Relaxed structures: R-3m SrSn2As2(0001) on Fm-3m Cu(100)

5 cells of SrSn2As2(0001) on 12 of Cu(100), with [10-10] along [001]; the film is strained by +1.3% and −2.6% in the plane and +1.0% along its normal. The learned potential PET-MAD placed the film on the substrate, for up to three pairs of terminations. DFT then relaxed up to 6 Å on each side of the interface, with the rest of the substrate held and the rest of the film rigid, and the same atoms of each slab alone.

The interface (20 As, 84 Cu, 20 Sn and 10 Sr atoms), relaxed in r2SCAN+rVV10:
134
Lattice="5.0479 5.0479 0 -10.0957 5.0479 0 0 0 43.2" pbc="T T F"
Cu -2.524 2.523 7.345
Cu 0 2.523 7.345
Cu 2.524 2.523 7.345
Cu -7.572 5.047 7.345
Cu -5.048 5.047 7.345
Cu -2.524 5.047 7.345
Cu 0 5.047 7.345
Cu 2.524 5.047 7.345
Cu 5.048 5.047 7.345
Cu -5.048 7.57 7.345
Cu -2.524 7.57 7.345
Cu 0 7.57 7.345
Cu -1.263 1.261 9.063
Cu 1.261 1.261 9.063
Cu -6.311 3.784 9.063
Cu -3.787 3.785 9.063
Cu -1.263 3.784 9.063
Cu 1.261 3.784 9.063
Cu 3.785 3.785 9.063
Cu -6.311 6.308 9.063
Cu -3.787 6.308 9.063
Cu -1.263 6.308 9.063
Cu 1.261 6.308 9.063
Cu -3.787 8.832 9.063
Cu 0.001 0.001 10.841
Cu -5.047 2.525 10.841
Cu -2.523 2.525 10.841
Cu 0.001 2.525 10.841
Cu 2.525 2.525 10.841
Cu -7.571 5.049 10.841
Cu -5.047 5.049 10.841
Cu -2.523 5.049 10.841
Cu 0.001 5.049 10.841
Cu 2.525 5.049 10.841
Cu -5.047 7.573 10.841
Cu -2.523 7.573 10.841
Cu -1.262 1.262 12.594
Cu 1.262 1.262 12.594
Cu -6.31 3.786 12.594
Cu -3.786 3.786 12.594
Cu -1.262 3.786 12.594
Cu 1.262 3.786 12.594
Cu 3.786 3.786 12.594
Cu -6.31 6.31 12.594
Cu -3.786 6.31 12.594
Cu -1.262 6.31 12.594
Cu 1.262 6.31 12.594
Cu -3.786 8.834 12.594
Cu -5.046 2.527 14.371
Cu -2.527 2.523 14.372
Cu 0.001 2.526 14.364
Cu 2.52 2.524 14.377
Cu -7.569 5.048 14.359
Cu -5.046 5.041 14.379
Cu -2.518 5.045 14.374
Cu -0.003 5.048 14.375
Cu 5.042 5.047 14.358
Cu 2.52 5.056 14.377
Cu -5.047 7.57 14.375
Cu -2.523 7.567 14.362
Cu -1.25 1.266 16.144
Cu -6.328 3.777 16.142
Cu 3.784 3.794 16.142
Cu -8.847 6.293 16.133
Cu -6.31 6.305 16.142
Cu -3.773 6.3 16.147
Cu -3.781 8.841 16.127
Cu -3.773 3.781 16.159
Cu -1.258 3.769 16.152
Cu 1.254 3.794 16.151
Cu -1.262 6.323 16.154
Cu 1.245 6.319 16.156
Cu -2.522 2.516 17.911
Cu 0.031 2.507 17.936
Cu -5.066 2.556 17.941
Cu -2.51 5.035 17.926
Cu 0.004 5.046 17.898
Cu 2.512 5.046 17.903
Cu -7.574 5.059 17.918
Cu -5.049 5.061 17.87
Cu -7.561 7.575 17.856
Cu -5.066 7.554 17.877
Cu -2.547 7.573 17.92
Cu -5.053 10.076 17.918
Sn -2.145 1.182 20.207
Sn -1.148 5.212 20.23
Sn -4.138 8.263 20.164
Sn 1.884 2.199 20.261
Sn -5.169 4.196 20.253
As -0.456 2.859 21.627
As 3.598 3.902 21.64
As -7.531 4.888 21.609
As -3.467 5.903 21.643
As 0.541 6.914 21.634
Sr 0.241 0.541 23.638
Sr -2.789 3.57 23.633
Sr 1.252 4.582 23.629
Sr -5.814 6.604 23.621
Sr -1.782 7.611 23.636
As -2.094 1.239 25.611
As 1.945 2.249 25.611
As -5.122 4.268 25.611
As -1.084 5.277 25.611
As -4.113 8.306 25.611
Sn -0.408 2.919 26.983
Sn 3.63 3.929 26.983
Sn -7.476 4.938 26.983
Sn -3.437 5.948 26.983
Sn 0.601 6.957 26.983
Sn 0.276 0.574 29.248
Sn -2.752 3.603 29.248
Sn 1.286 4.612 29.248
Sn -5.781 6.631 29.248
Sn -1.743 7.641 29.248
As -2.078 1.248 30.617
As 1.96 2.257 30.617
As -5.107 4.277 30.617
As -1.068 5.286 30.617
As -4.097 8.315 30.617
Sr -0.378 2.95 32.605
Sr 3.66 3.96 32.605
Sr -7.446 4.97 32.605
Sr -3.407 5.979 32.605
Sr 0.631 6.989 32.605
As 0.312 0.614 34.542
As -2.716 3.643 34.542
As 1.322 4.652 34.542
As -5.745 6.672 34.542
As -1.707 7.681 34.542
Sn -2.032 1.299 35.94
Sn 2.006 2.308 35.94
Sn -5.061 4.327 35.94
Sn -1.022 5.337 35.94
Sn -4.051 8.366 35.94

The strained slab of R-3m SrSn2As2(0001) alone (20 As, 20 Sn and 10 Sr atoms), relaxed in r2SCAN+rVV10:
50
Lattice="5.0479 5.0479 0 -10.0957 5.0479 0 0 0 28.8" pbc="T T F"
Sn -2.153 1.174 6.539
Sn 1.885 2.184 6.539
Sn -5.182 4.203 6.54
Sn -1.144 5.213 6.539
Sn -4.172 8.241 6.539
As -0.462 2.867 7.942
As 3.576 3.876 7.942
As -7.529 4.886 7.942
As -3.491 5.895 7.942
As 0.548 6.905 7.942
Sr 0.231 0.531 9.913
Sr -2.798 3.56 9.912
Sr 1.24 4.569 9.912
Sr -5.827 6.588 9.912
Sr -1.788 7.598 9.912
As -2.104 1.224 11.896
As 1.935 2.234 11.896
As -5.132 4.253 11.896
As -1.094 5.263 11.896
As -4.123 8.291 11.896
Sn -0.419 2.905 13.267
Sn 3.62 3.914 13.267
Sn -7.486 4.924 13.267
Sn -3.447 5.933 13.267
Sn 0.591 6.943 13.267
Sn 0.266 0.559 15.533
Sn -2.762 3.588 15.533
Sn 1.276 4.597 15.533
Sn -5.791 6.617 15.533
Sn -1.753 7.626 15.533
As -2.088 1.233 16.901
As 1.95 2.243 16.901
As -5.117 4.262 16.901
As -1.079 5.272 16.901
As -4.107 8.3 16.901
Sr -0.389 2.936 18.89
Sr 3.65 3.945 18.89
Sr -7.456 4.955 18.89
Sr -3.417 5.964 18.89
Sr 0.621 6.974 18.89
As 0.302 0.6 20.827
As -2.726 3.628 20.827
As 1.312 4.638 20.827
As -5.755 6.657 20.827
As -1.717 7.667 20.827
Sn -2.042 1.284 22.225
Sn 1.996 2.293 22.225
Sn -5.071 4.313 22.225
Sn -1.032 5.322 22.225
Sn -4.061 8.351 22.225
